Relaxed structures from a DFT study of an O vacancy near the interface of amorphous HfO2 on amorphous InGaZnO4

They can include metastable forms and reference structures, such as a clean host or a free molecule. Learned potentials proposed many of the starting structures, and made any amorphous part.

A reaction's end (Ga20HHf40In20O159Zn20, charge +1), relaxed in r2SCAN:
260
Lattice="11 0 0 0 11 0 0 0 26.3517" pbc="T T T"
O 7.885 1.051 0.04
O 6.07 8.412 0.072
In 1.727 9.349 0.219
O 4.369 5.737 0.442
O 5.189 0.103 0.465
Ga 0.874 4.368 0.721
O 3.442 8.302 0.678
In 9.528 2.183 0.897
O 10.382 5.625 0.876
Zn 5.252 2.039 0.999
O 0.22 7.999 1.111
O 7.633 9.791 1.521
Zn 7.009 7.546 1.576
O 7.201 5.463 1.678
In 4.851 9.598 1.83
O 0.767 10.327 1.847
In 1.905 1.073 1.925
In 9.712 9.61 1.855
O 0.782 2.878 1.994
O 1.854 5.404 1.98
Zn 7.283 0.61 2.068
O 3.686 2.181 2.203
Ga 9.01 5.539 2.24
In 3.647 6.638 2.219
O 8.812 7.49 2.297
O 6.656 2.445 2.352
Ga 0.665 6.808 2.465
O 9.277 0.86 2.628
O 9.241 3.685 2.647
O 5.388 7.777 2.763
O 3.223 10.479 2.847
Zn 2.961 3.809 2.873
Zn 6.204 4.234 2.856
O 1.996 7.856 3.144
O 4.536 4.909 3.448
O 5.869 10.888 3.405
O 10.48 5.96 3.634
Ga 1.632 9.649 3.581
Zn 4.257 0.973 3.727
In 0.128 3.881 3.797
Zn 8.158 2.482 3.861
O 10.37 9.329 3.922
O 1.252 0.656 4.099
O 7.715 6.001 4.512
In 9.159 7.64 4.504
In 10.22 0.413 4.593
O 2.028 4.034 4.573
In 5.843 7.2 4.72
Ga 6.865 10.409 4.846
O 3.728 6.862 4.937
O 7.324 8.679 4.981
O 6.8 3.275 5.074
O 8.199 0.707 5.221
O 10.21 2.655 5.182
O 3.774 1.766 5.409
O 2.11 9.479 5.445
In 3.7 4.834 5.517
Ga 7.311 4.833 5.884
In 2.058 0.66 6.097
Zn 5.457 2.189 6.11
Ga 3.056 8.052 6.118
O 6.02 0.127 6.34
O 5.691 5.642 6.301
O 9.966 7.559 6.451
O 0.004 10.784 6.495
O 4.796 8.528 6.723
Zn 0.442 8.843 6.735
Ga 10.642 3.073 6.927
Ga 7.771 1.001 7.087
O 0.139 4.791 7.316
O 8.393 4.903 7.381
O 1.871 7.469 7.384
O 3.344 4.509 7.538
Ga 9.822 6.106 7.516
Ga 4.934 10.187 7.5
O 1.012 1.959 7.62
Zn 5.647 7.024 7.682
O 3.211 10.815 7.741
O 6.486 2.248 7.771
O 9.213 2.184 7.765
Zn 1.791 5.633 8.003
O 8.52 10.612 8.043
In 10.442 0.424 8.447
O 7.274 7.29 8.669
O 0.692 9.589 8.821
In 7.834 3.485 8.956
O 5.826 10.444 9.066
Zn 2.027 2.36 9.161
Ga 4.276 4.573 9.194
O 4.587 6.514 9.207
O 10.412 6.641 9.241
In 7.635 9.215 9.233
Ga 2.45 10.093 9.278
Zn 5.538 1.437 9.468
O 3.915 2.735 9.591
O 6.118 4.482 9.95
O 2.503 5.46 10.011
Ga 0.025 8.296 9.965
O 3.698 9 10.066
O 2.09 0.548 10.309
O 10.13 0.923 10.442
O 7.267 1.98 10.374
O 9.293 3.933 10.408
In 6.381 6.595 10.512
Ga 3.256 7.197 10.48
O 9.386 8.925 10.499
Ga 9.748 5.676 10.675
O 1.276 2.92 10.932
O 1.479 7.899 11.047
O 6.606 8.814 11.091
Ga 5.026 9.874 11.15
O 4.986 0.723 11.266
In 8.398 0.642 11.492
Ga 1.844 4.579 11.527
O 8.254 6.324 11.514
Zn 0.639 0.384 11.606
In 3.313 1.869 11.601
Zn 6.593 3.101 11.814
O 0.144 5.308 11.843
O 4.606 6.749 11.836
In 10.353 3.212 12.118
O 3.478 3.944 12.186
In 8.701 8.273 12.4
O 0.201 9.802 12.595
H 8.468 10.227 12.645
Ga 4.506 5.254 12.872
Ga 1.077 8.203 12.934
O 4.457 9.497 12.891
O 7.337 1.637 13.017
O 10.586 1.433 13.124
O 6.175 4.426 13.119
O 2.478 0.945 13.281
O 2.066 6.58 13.406
O 10.419 7.373 13.353
O 1.087 3.753 13.596
Zn 7.836 5.65 13.596
O 7.329 7.542 13.73
Zn 5.635 8.273 13.689
O 9.447 4.451 13.825
Zn 10.18 10.595 13.968
Hf 0.244 5.615 14.102
Zn 3.265 10.288 14.137
Hf 1.266 1.986 14.513
O 4.29 5.534 14.701
O 1.863 8.783 14.665
Hf 7.048 1.085 14.87
O 8.677 10.887 15.175
O 5.34 2.283 15.253
Hf 3.004 7.132 15.272
O 4.749 8.174 15.447
O 0.414 0.2 15.482
Hf 5.632 4.257 15.459
O 7.368 5.113 15.526
O 1.647 5.641 15.809
O 10.185 5.942 15.848
O 5.786 10.786 15.793
O 8.163 2.376 15.858
O 2.638 2.481 15.929
O 10.84 2.687 15.903
O 3.051 10.718 16.029
Hf 9.151 4.234 16.14
Hf 9.735 1.083 16.507
Hf 4.307 1.142 16.675
Hf 1.247 9.691 16.693
O 7.489 7.778 16.926
Hf 5.919 9.051 16.984
O 2.355 7.848 17.132
O 10.727 8.208 17.096
O 5.394 4.423 17.387
Hf 0.55 6.375 17.407
Hf 1.667 3.291 17.559
O 10.838 4.299 17.638
O 10.187 10.552 17.754
O 8.284 4.63 17.922
O 5.814 1.543 18.029
O 5.105 7.522 18.089
Hf 8.954 8.676 18.129
Hf 6.747 6.11 18.201
O 9.243 1.919 18.298
O 3.395 2.276 18.326
O 7.431 10.055 18.253
O 4.77 10.13 18.427
O 2.009 10.277 18.389
O 2.067 5.114 18.549
O 0.906 1.937 18.749
Hf 3.464 8.529 19.043
Hf 5.191 3.258 19.183
Hf 9.761 3.718 19.282
O 10.556 6.154 19.298
O 8.104 7.178 19.286
Hf 6.25 0.28 19.678
Hf 9.83 0.405 19.65
O 1.629 7.769 19.704
Hf 2.527 0.815 19.758
O 5.807 5.312 19.766
O 9.974 9.098 19.897
O 6.803 2.526 20.188
O 4.534 1.283 20.392
Hf 1.349 5.766 20.36
O 8.59 4.739 20.51
O 2.967 9.933 20.621
O 8.117 0.056 20.652
O 0.565 0.186 20.701
O 0.348 4.058 20.713
O 4.216 7.632 20.695
O 9.689 2.166 20.772
O 4.125 3.845 20.803
Hf 9.241 6.612 20.95
Hf 0.759 9.111 21.064
O 2.25 2.042 21.396
O 5.974 9.956 21.415
Hf 4.643 5.743 21.604
O 0.126 7.046 21.746
Hf 7.49 3.576 21.773
Hf 0.362 2.283 21.9
O 7.935 7.833 21.861
O 2.508 5.925 21.979
Hf 4.108 2.352 22.336
O 6.488 5.239 22.306
Hf 4.174 9.231 22.272
Hf 7.895 9.793 22.319
O 10.078 9.584 22.526
O 2.075 8.685 22.603
O 4.007 0.235 22.841
O 6.139 2.435 22.89
O 8.927 5.615 22.852
O 5.086 7.413 23.104
O 4.139 4.31 23.22
O 8.696 2.919 23.264
O 0.6 0.847 23.459
O 0.396 3.435 23.538
Hf 1.521 6.962 23.457
Hf 7.231 6.759 23.573
O 8.503 0.153 23.933
O 7.259 8.81 24.063
O 3.256 2.137 24.301
Hf 9.681 4.433 24.369
Hf 10.374 10.446 24.354
O 3.942 9.282 24.518
O 6.109 0.325 24.563
Hf 7.303 2.004 24.584
O 0.071 6.043 24.594
O 2.94 6.351 24.701
Hf 4.115 0.259 24.872
O 5.881 5.856 24.892
O 0.597 8.651 24.873
Hf 1.196 2.072 25.021
Hf 3.999 4.363 25.188
O 8.478 6.377 25.25
Hf 4.563 7.432 25.336
O 8.236 3.613 25.632
O 5.568 3.081 25.733
Hf 7.258 10.035 25.77
O 10.776 0.81 25.912
O 10.741 3.352 25.938
Hf 10.148 7.305 25.867
O 9.285 9.277 25.877
O 2.255 3.708 26.012
O 2.376 0.42 26.116
Zn 6.856 4.854 26.239

A reaction's end (Ga20HHf40In20O159Zn20, charge +1), relaxed in r2SCAN:
260
Lattice="11 0 0 0 11 0 0 0 26.3517" pbc="T T T"
O 7.873 1.077 0.048
O 6.042 8.434 0.09
In 1.707 9.371 0.22
O 4.348 5.741 0.435
O 5.183 0.118 0.469
Ga 0.845 4.374 0.726
O 3.416 8.315 0.671
In 9.533 2.174 0.904
O 10.364 5.635 0.869
Zn 5.238 2.052 0.999
O 0.197 8.005 1.127
O 7.619 9.801 1.53
Zn 6.969 7.533 1.577
O 7.169 5.462 1.662
In 4.846 9.599 1.824
In 1.895 1.078 1.93
In 9.693 9.599 1.867
O 0.757 10.325 1.865
O 0.744 2.865 1.982
O 1.819 5.394 2.008
Zn 7.268 0.619 2.078
O 3.67 2.195 2.213
Ga 8.983 5.533 2.21
In 3.613 6.638 2.186
O 8.77 7.475 2.304
O 6.624 2.446 2.369
Ga 0.638 6.817 2.486
O 9.265 0.867 2.637
O 9.217 3.689 2.627
Zn 6.178 4.239 2.845
O 5.337 7.765 2.773
O 3.227 10.485 2.846
Zn 2.969 3.828 2.891
O 1.993 7.847 3.151
O 5.857 10.879 3.407
O 4.532 4.932 3.483
O 10.447 5.956 3.637
Ga 1.659 9.644 3.583
Zn 4.263 0.989 3.726
In 0.103 3.88 3.78
Zn 8.164 2.465 3.856
O 10.316 9.296 3.932
O 1.257 0.623 4.104
O 7.632 5.949 4.51
In 9.093 7.605 4.509
In 10.217 0.382 4.584
O 2.001 3.979 4.579
In 5.756 7.099 4.708
Ga 6.837 10.34 4.838
O 3.657 6.785 5.032
O 7.242 8.598 4.987
O 10.173 2.626 5.136
O 6.815 3.186 5.105
O 8.193 0.617 5.209
O 3.772 1.773 5.425
O 2.109 9.441 5.46
In 3.625 4.757 5.596
Ga 7.265 4.771 5.881
In 2.073 0.612 6.095
Zn 5.481 2.099 6.122
Ga 3.025 8.017 6.187
O 6.012 0.057 6.342
O 5.62 5.518 6.349
O 9.93 7.522 6.452
O 0.013 10.774 6.485
Zn 0.391 8.826 6.706
O 4.769 8.48 6.761
Ga 10.631 3.038 6.876
Ga 7.81 0.918 7.061
O 0.145 4.753 7.242
O 8.376 4.863 7.344
O 1.823 7.456 7.447
Ga 9.815 6.043 7.498
Ga 4.96 10.13 7.542
O 1.028 1.943 7.574
O 3.182 4.369 7.65
O 9.233 2.129 7.729
Zn 5.663 6.983 7.668
O 6.521 2.132 7.783
O 3.246 10.809 7.766
O 8.589 10.553 8.015
Zn 1.703 5.65 8.136
In 10.481 0.424 8.453
O 7.283 7.259 8.665
Zn 2.25 2.709 8.784
O 0.697 9.575 8.783
In 7.815 3.419 8.905
O 5.907 10.346 9.085
Ga 4.311 4.531 9.235
O 4.582 6.431 9.164
O 10.516 6.531 9.213
In 7.717 9.169 9.224
Ga 2.448 10.053 9.264
Zn 5.655 1.365 9.51
O 4.035 2.656 9.526
O 6.152 4.43 9.882
Ga 0.102 8.198 9.865
O 3.717 8.923 9.995
O 9.363 3.979 10.143
O 2.48 5.458 10.086
O 9.458 8.795 10.408
O 2.095 0.322 10.488
O 10.117 0.939 10.457
O 7.333 1.999 10.465
In 6.432 6.447 10.465
Ga 3.292 7.141 10.489
O 1.476 2.931 10.684
Ga 9.77 5.663 10.712
O 1.5 7.93 11.06
O 6.433 8.67 11.051
O 5 0.648 11.245
Ga 4.885 9.832 11.17
In 10.497 2.837 11.444
In 3.291 1.803 11.475
O 8.293 6.35 11.521
Zn 0.567 0.142 11.583
In 8.171 0.367 11.569
Ga 1.897 4.515 11.645
O 0.089 5.06 11.842
O 4.657 6.682 11.779
Zn 6.693 3.075 11.929
H 6.722 8.405 11.968
O 3.633 3.885 12.066
In 9.042 8.504 12.458
O 0.007 9.686 12.687
Ga 4.558 5.219 12.849
O 4.424 9.421 12.917
O 10.783 1.508 13.033
Ga 1.125 8.141 12.951
O 7.289 1.587 13.105
O 6.268 4.486 13.132
O 2.615 0.988 13.304
O 10.496 7.238 13.287
O 2.105 6.533 13.381
O 7.346 7.789 13.444
O 1.354 3.81 13.521
Zn 7.89 5.801 13.555
Zn 5.674 8.415 13.937
O 9.416 4.564 13.988
Zn 10.182 10.818 13.992
Hf 0.24 5.497 14.086
Zn 3.283 10.323 14.151
Hf 1.357 2.058 14.438
O 1.886 8.781 14.626
O 4.318 5.55 14.668
Hf 7.074 1.156 14.971
O 8.735 10.997 15.246
O 5.384 2.355 15.311
Hf 2.998 7.102 15.262
O 0.468 0.275 15.476
Hf 5.681 4.335 15.471
O 7.355 5.318 15.549
O 4.739 8.169 15.548
O 1.696 5.605 15.847
O 5.793 10.808 15.791
O 2.696 2.506 15.926
O 8.231 2.495 15.882
O 10.958 2.804 15.861
O 10.267 6.047 15.873
O 3.083 10.724 16.046
Hf 9.145 4.38 16.119
Hf 9.823 1.224 16.535
Hf 4.288 1.21 16.682
Hf 1.258 9.741 16.683
O 7.484 7.878 16.927
O 2.343 7.876 17.114
O 10.738 8.286 17.121
Hf 5.912 9.14 17.065
O 5.389 4.502 17.39
Hf 0.576 6.442 17.42
Hf 1.658 3.361 17.501
O 10.823 4.357 17.643
O 10.176 10.639 17.755
O 8.261 4.722 17.933
O 5.806 1.6 18.033
O 5.103 7.599 18.144
Hf 8.963 8.754 18.126
Hf 6.745 6.179 18.207
O 9.232 1.992 18.313
O 3.388 2.341 18.328
O 7.419 10.127 18.298
O 1.997 10.313 18.391
O 4.749 10.203 18.479
O 2.062 5.157 18.565
O 0.905 1.974 18.676
Hf 3.443 8.582 19.06
Hf 5.176 3.325 19.177
Hf 9.743 3.795 19.275
O 10.549 6.201 19.303
O 8.108 7.253 19.282
Hf 6.234 0.353 19.708
Hf 9.798 0.465 19.656
Hf 2.503 0.876 19.743
O 1.612 7.814 19.705
O 5.795 5.374 19.77
O 9.963 9.168 19.901
O 6.782 2.576 20.193
O 4.511 1.338 20.403
Hf 1.337 5.803 20.362
O 8.566 4.801 20.513
O 2.929 9.988 20.633
O 8.099 0.118 20.688
O 0.541 0.253 20.692
O 0.331 4.103 20.72
O 4.191 7.691 20.716
O 9.669 2.23 20.77
O 4.114 3.896 20.803
Hf 9.229 6.666 20.947
Hf 0.748 9.169 21.065
O 2.229 2.095 21.389
O 5.956 10.006 21.436
Hf 4.632 5.789 21.605
O 0.111 7.095 21.75
Hf 7.486 3.618 21.776
Hf 0.339 2.327 21.902
O 7.918 7.873 21.869
O 2.496 5.969 21.982
Hf 4.091 2.395 22.331
O 6.471 5.274 22.313
Hf 4.151 9.275 22.278
Hf 7.873 9.832 22.329
O 10.066 9.622 22.53
O 2.054 8.73 22.613
O 3.984 0.281 22.848
O 6.13 2.475 22.895
O 8.911 5.646 22.855
O 5.068 7.452 23.111
O 4.12 4.346 23.217
O 8.7 2.939 23.252
O 0.58 0.88 23.461
O 0.391 3.471 23.545
Hf 1.501 7 23.452
Hf 7.22 6.789 23.578
O 8.491 0.186 23.945
O 7.243 8.841 24.077
O 3.241 2.181 24.31
Hf 9.665 4.462 24.366
Hf 10.361 10.47 24.357
O 3.932 9.32 24.521
O 6.098 0.353 24.567
Hf 7.304 2.024 24.574
O 0.056 6.072 24.592
O 2.918 6.383 24.704
Hf 4.105 0.297 24.875
O 5.864 5.892 24.892
O 0.58 8.678 24.881
Hf 1.18 2.097 25.021
Hf 3.969 4.379 25.182
O 8.464 6.412 25.254
Hf 4.544 7.459 25.32
O 8.207 3.645 25.605
O 5.541 3.107 25.742
Hf 7.241 10.059 25.781
O 10.777 0.821 25.922
O 10.711 3.363 25.934
Hf 10.133 7.327 25.867
O 9.271 9.301 25.886
O 2.228 3.735 26.018
O 2.369 0.444 26.126
Zn 6.81 4.851 26.227

A reaction's end (Ga20HHf40In20O159Zn20, charge +1), relaxed in HSE06:
260
Lattice="11 0 0 0 11 0 0 0 26.3517" pbc="T T T"
O 7.9 1.067 0.042
O 6.073 8.429 0.073
In 1.721 9.355 0.228
O 4.357 5.756 0.433
O 5.193 0.108 0.476
Ga 0.87 4.36 0.722
O 3.437 8.318 0.669
In 9.548 2.156 0.906
O 10.393 5.63 0.864
Zn 5.249 2.042 1.012
O 0.205 8.007 1.114
O 7.673 9.794 1.5
Zn 7.008 7.53 1.563
O 7.207 5.448 1.672
In 4.851 9.596 1.819
In 1.908 1.065 1.933
In 9.72 9.586 1.867
O 0.768 10.325 1.853
O 0.803 2.877 2.001
O 1.856 5.409 1.965
Zn 7.288 0.602 2.065
O 3.675 2.172 2.212
Ga 9.018 5.528 2.222
In 3.643 6.645 2.201
O 8.806 7.473 2.301
O 6.643 2.433 2.38
Ga 0.663 6.802 2.453
O 9.279 0.87 2.642
O 9.256 3.68 2.633
O 5.381 7.774 2.744
O 3.229 10.471 2.832
Zn 2.959 3.811 2.868
Zn 6.215 4.234 2.874
O 1.994 7.853 3.123
O 4.533 4.918 3.44
O 5.881 10.861 3.402
O 10.485 5.947 3.616
Ga 1.653 9.645 3.571
Zn 4.269 0.957 3.72
In 0.13 3.877 3.795
Zn 8.17 2.476 3.86
O 10.337 9.317 3.92
O 1.248 0.633 4.1
O 7.711 5.988 4.512
In 9.147 7.621 4.498
In 10.222 0.392 4.592
O 2.028 4.055 4.566
In 5.851 7.188 4.69
O 3.746 6.89 4.923
Ga 6.87 10.394 4.851
O 7.314 8.661 4.97
O 6.81 3.274 5.083
O 8.208 0.683 5.231
O 10.226 2.646 5.173
O 3.782 1.714 5.415
O 2.114 9.474 5.428
In 3.688 4.878 5.491
Ga 7.304 4.834 5.893
In 2.06 0.638 6.091
Zn 5.465 2.176 6.109
Ga 3.068 8.066 6.112
O 6.03 0.114 6.342
O 5.692 5.662 6.279
O 9.963 7.52 6.432
O 0.005 10.759 6.488
O 4.786 8.54 6.736
Zn 0.436 8.813 6.715
Ga 10.644 3.045 6.923
Ga 7.771 0.983 7.091
O 0.132 4.763 7.318
O 1.866 7.449 7.338
O 8.382 4.893 7.391
O 3.368 4.519 7.501
Ga 9.823 6.08 7.514
Ga 4.931 10.194 7.506
O 1.011 1.931 7.607
Zn 5.641 7.032 7.674
O 3.202 10.799 7.739
O 6.498 2.231 7.777
O 9.216 2.167 7.764
Zn 1.795 5.618 7.97
O 8.511 10.592 8.045
In 10.431 0.389 8.427
O 7.252 7.31 8.677
O 0.694 9.566 8.822
In 7.839 3.466 8.966
O 5.82 10.447 9.068
Zn 2.021 2.325 9.157
Ga 4.285 4.573 9.164
O 4.579 6.512 9.198
O 10.394 6.619 9.241
In 7.625 9.217 9.251
Ga 2.443 10.088 9.278
Zn 5.539 1.439 9.481
O 3.901 2.748 9.588
O 6.12 4.489 9.907
O 2.495 5.464 9.972
Ga 0.023 8.272 9.96
O 3.685 9.003 10.081
O 2.091 0.544 10.308
O 10.118 0.864 10.409
O 7.265 1.984 10.395
O 9.281 3.915 10.445
In 6.369 6.59 10.496
Ga 3.257 7.194 10.47
O 9.383 8.887 10.496
Ga 9.734 5.662 10.68
O 1.257 2.909 10.927
O 1.475 7.885 11.042
O 6.591 8.813 11.086
Ga 5.018 9.877 11.157
O 4.958 0.728 11.267
In 8.424 0.675 11.511
Ga 1.833 4.574 11.459
O 8.236 6.315 11.503
Zn 0.622 0.389 11.59
In 3.296 1.876 11.597
Zn 6.591 3.092 11.839
O 0.154 5.31 11.834
O 4.594 6.726 11.813
In 10.361 3.246 12.164
O 3.439 3.952 12.181
In 8.701 8.259 12.383
O 0.215 9.809 12.6
H 8.457 10.227 12.614
Ga 4.477 5.252 12.871
Ga 1.071 8.207 12.929
O 4.468 9.509 12.902
O 7.338 1.633 13.031
O 10.571 1.439 13.103
O 6.144 4.426 13.12
O 2.475 0.969 13.282
O 10.417 7.376 13.337
O 2.062 6.607 13.422
O 1.06 3.753 13.621
Zn 7.821 5.66 13.597
O 7.341 7.559 13.719
Zn 5.652 8.302 13.715
O 9.447 4.47 13.823
Zn 10.187 10.601 13.97
Hf 0.257 5.628 14.103
Zn 3.252 10.304 14.129
Hf 1.26 1.987 14.526
O 4.285 5.545 14.699
O 1.862 8.797 14.675
Hf 7.048 1.092 14.884
O 8.674 10.896 15.175
O 5.342 2.292 15.275
Hf 3.006 7.151 15.277
O 0.408 0.206 15.489
Hf 5.623 4.269 15.465
O 7.367 5.098 15.512
O 4.759 8.179 15.463
O 1.652 5.667 15.809
O 10.195 5.941 15.845
O 5.789 10.796 15.809
O 8.167 2.376 15.868
O 2.627 2.488 15.94
O 10.827 2.685 15.905
O 3.048 10.736 16.029
Hf 9.152 4.239 16.134
Hf 9.731 1.085 16.513
Hf 4.31 1.145 16.69
Hf 1.259 9.696 16.697
O 7.491 7.78 16.948
Hf 5.924 9.057 17.004
O 2.359 7.863 17.137
O 10.732 8.213 17.107
O 5.407 4.44 17.395
Hf 0.55 6.376 17.405
Hf 1.673 3.296 17.574
O 10.845 4.301 17.636
O 10.178 10.555 17.759
O 8.294 4.645 17.914
O 5.815 1.548 18.045
O 5.114 7.534 18.107
Hf 8.961 8.682 18.14
Hf 6.752 6.118 18.224
O 9.253 1.922 18.304
O 3.401 2.284 18.33
O 7.429 10.054 18.264
O 4.772 10.136 18.434
O 2.02 10.284 18.394
O 2.061 5.125 18.55
O 0.919 1.944 18.76
Hf 3.465 8.539 19.055
Hf 5.198 3.262 19.194
Hf 9.768 3.72 19.28
O 10.559 6.156 19.302
O 8.114 7.186 19.301
Hf 6.251 0.283 19.688
Hf 9.836 0.409 19.656
O 1.633 7.775 19.71
Hf 2.53 0.82 19.768
O 5.806 5.313 19.776
O 9.981 9.121 19.901
O 6.8 2.533 20.207
O 4.535 1.289 20.398
Hf 1.345 5.776 20.36
O 8.589 4.735 20.501
O 2.969 9.937 20.627
O 8.121 0.061 20.655
O 0.574 0.191 20.705
O 0.347 4.066 20.716
O 4.213 7.638 20.706
O 9.708 2.168 20.766
O 4.136 3.846 20.814
Hf 9.243 6.602 20.954
Hf 0.762 9.117 21.068
O 2.257 2.047 21.405
O 5.983 9.958 21.418
Hf 4.639 5.746 21.616
O 0.128 7.05 21.743
Hf 7.489 3.595 21.784
Hf 0.369 2.289 21.903
O 7.957 7.833 21.876
O 2.505 5.925 21.977
Hf 4.114 2.354 22.343
O 6.484 5.254 22.312
Hf 4.181 9.236 22.275
Hf 7.904 9.793 22.32
O 10.084 9.591 22.531
O 2.076 8.687 22.603
O 4.022 0.242 22.849
O 8.915 5.593 22.842
O 6.147 2.454 22.905
O 5.088 7.42 23.106
O 4.136 4.311 23.224
O 8.705 2.913 23.253
O 0.596 0.856 23.463
O 0.396 3.432 23.547
Hf 1.527 6.965 23.452
Hf 7.232 6.765 23.575
O 8.504 0.15 23.938
O 7.255 8.819 24.058
O 3.256 2.133 24.308
Hf 9.682 4.434 24.365
Hf 10.379 10.446 24.357
O 3.954 9.29 24.509
O 6.114 0.34 24.582
Hf 7.318 2.006 24.58
O 0.074 6.048 24.579
O 2.947 6.362 24.694
Hf 4.121 0.261 24.878
O 5.885 5.877 24.9
O 0.61 8.658 24.883
Hf 1.198 2.072 25.022
Hf 3.988 4.379 25.188
O 8.495 6.389 25.231
Hf 4.566 7.446 25.334
O 8.224 3.628 25.597
O 5.552 3.109 25.759
Hf 7.275 10.041 25.764
O 10.788 0.804 25.914
O 10.728 3.34 25.95
Hf 10.157 7.31 25.855
O 9.294 9.271 25.853
O 2.244 3.717 26.001
O 2.379 0.413 26.123
Zn 6.833 4.831 26.239
